Relaxed structures from a DFT study of a free-standing (010) film of 8 cation layers cut from polar orthorhombic (Pca21) HfO2; polar axis c, in-plane lattice relaxed, with areas as cut, bare

They can include metastable forms, forms that only their symmetry keeps from distorting, and reference structures, such as a clean host or a free molecule. Many lattices were held, and may come from another functional. Learned potentials proposed many of the starting structures, and made any amorphous part.

A film (16 Hf and 32 O atoms), relaxed in r2SCAN+rVV10 with the lattice free:
48
Lattice="5.0763 -0.0002 0 -0.0002 5.198 0 0 0 33.2" pbc="T T F"
O 4.529 0.803 7.007
O 1.991 1.802 7.008
Hf 1.106 0.343 7.996
Hf 3.644 2.262 7.996
O 4.962 3.795 8.812
O 2.424 4.008 8.812
O 2.489 1.29 9.419
O 5.027 1.316 9.419
Hf 1.196 2.83 10.245
Hf 3.734 4.974 10.245
O 3.071 3.268 11.206
O 0.533 4.535 11.206
O 3.107 0.657 11.986
O 0.569 1.948 11.986
Hf 1.232 0.189 12.936
Hf 3.77 2.417 12.936
O 5.032 3.84 13.883
O 2.494 3.964 13.883
O 5.032 1.238 14.31
O 2.494 1.368 14.31
Hf 1.225 2.779 15.256
Hf 3.763 5.024 15.256
O 3.073 3.281 16.232
O 0.534 4.522 16.232
O 3.073 0.682 16.968
O 0.534 1.923 16.968
Hf 1.225 0.18 17.944
Hf 3.763 2.425 17.944
O 5.032 3.837 18.89
O 2.494 3.967 18.89
O 5.032 1.241 19.317
O 2.494 1.365 19.317
Hf 1.232 2.788 20.264
Hf 3.77 5.016 20.264
O 3.108 3.256 21.214
O 0.569 4.548 21.214
O 3.072 0.67 21.994
O 0.533 1.936 21.994
Hf 1.197 0.231 22.955
Hf 3.735 2.375 22.955
O 2.49 3.889 23.781
O 5.028 3.915 23.781
O 4.962 1.196 24.388
O 2.424 1.409 24.388
Hf 1.107 2.942 25.203
Hf 3.645 4.861 25.204
O 4.53 3.402 26.193
O 1.991 4.401 26.193
